Relaxed crystal structures

Li2FeCl4 (Imma), relaxed in r2SCAN+U:
{"group": "Imma", "cell": {"a": 7.354, "b": 7.448, "c": 10.239}, "sites": [["Li", "4c", 0.25, 0.25, 0.25], ["Li", "4e", 0, 0.25, 0.6358], ["Fe", "4a", 0, 0, 0], ["Cl", "8h", 0, 0.0143, 0.2374], ["Cl", "8i", 0.2345, 0.25, 0.0003]]}

BeFeCl5 (C2/c), relaxed in r2SCAN+U:
{"group": "C2/c", "cell": {"a": 7.845, "b": 10.293, "c": 8.728, "beta": 114.83}, "sites": [["Fe", "4b", 0, 0.5, 0], ["Be", "4e", 0, 0.1938, 0.25], ["Cl", "8f", 0.1845, 0.0752, 0.4338], ["Cl", "8f", 0.1353, 0.3005, 0.1412], ["Cl", "4e", 0, 0.5924, 0.25]]}

Li2FeCl5 (C2/c), relaxed in r2SCAN+U:
{"group": "C2/c", "cell": {"a": 12.257, "b": 6.297, "c": 9.05, "beta": 112.17}, "sites": [["Fe", "4a", 0, 0, 0], ["Li", "8f", 0.1221, 0.476, 0.2069], ["Cl", "8f", 0.9123, 0.3172, 0.0458], ["Cl", "8f", 0.1871, 0.1447, 0.139], ["Cl", "4e", 0, 0.8253, 0.25]]}

LiFeCl4 (Fdd2), relaxed in r2SCAN+U:
{"group": "Fdd2", "cell": {"a": 11.297, "b": 11.989, "c": 7.285}, "sites": [["Fe", "8a", 0, 0, 0], ["Li", "8a", 0, 0, 0.4679], ["Cl", "16b", 0.1399, 0.1641, 0.9955], ["Cl", "16b", 0.1347, 0.1666, 0.4685]]}

FeCl2F (C2/c), relaxed in r2SCAN+U:
{"group": "C2/c", "cell": {"a": 9.812, "b": 6.408, "c": 7.646, "beta": 138.63}, "sites": [["Fe", "4a", 0, 0, 0], ["Cl", "8f", 0.1781, 0.3225, 0.2142], ["F", "4e", 0, 0.956, 0.25]]}

MgFeCl4 (Fdd2), relaxed in r2SCAN+U:
{"group": "Fdd2", "cell": {"a": 11.542, "b": 11.964, "c": 7.454}, "sites": [["Fe", "8a", 0, 0, 0], ["Mg", "8a", 0, 0, 0.4965], ["Cl", "16b", 0.1389, 0.1614, -0.0018], ["Cl", "16b", 0.139, 0.1628, 0.498]]}

FeClF (P21), relaxed in r2SCAN+U:
{"group": "P2_1", "cell": {"a": 3.424, "b": 5.291, "c": 5.394, "beta": 91.85}, "sites": [["Fe", "2a", 0.2386, 0, 0.202], ["Cl", "2a", 0.2643, 0.7745, 0.6176], ["F", "2a", 0.2306, 0.3011, 0.9173]]}

MnClF (Pmn21), relaxed in r2SCAN+U:
{"group": "Pmn2_1", "cell": {"a": 3.57, "b": 5.25, "c": 5.436}, "sites": [["Mn", "2a", 0, 0.1861, 0], ["F", "2a", 0, 0.9119, 0.3019], ["Cl", "2a", 0, 0.6242, 0.781]]}

FeClF (P42/mmc), relaxed in r2SCAN+U:
{"group": "P4_2/mmc", "cell": {"a": 3.865, "c": 6.856}, "sites": [["Fe", "2c", 0, 0.5, 0], ["Cl", "2e", 0, 0, 0.25], ["F", "2b", 0.5, 0.5, 0]]}
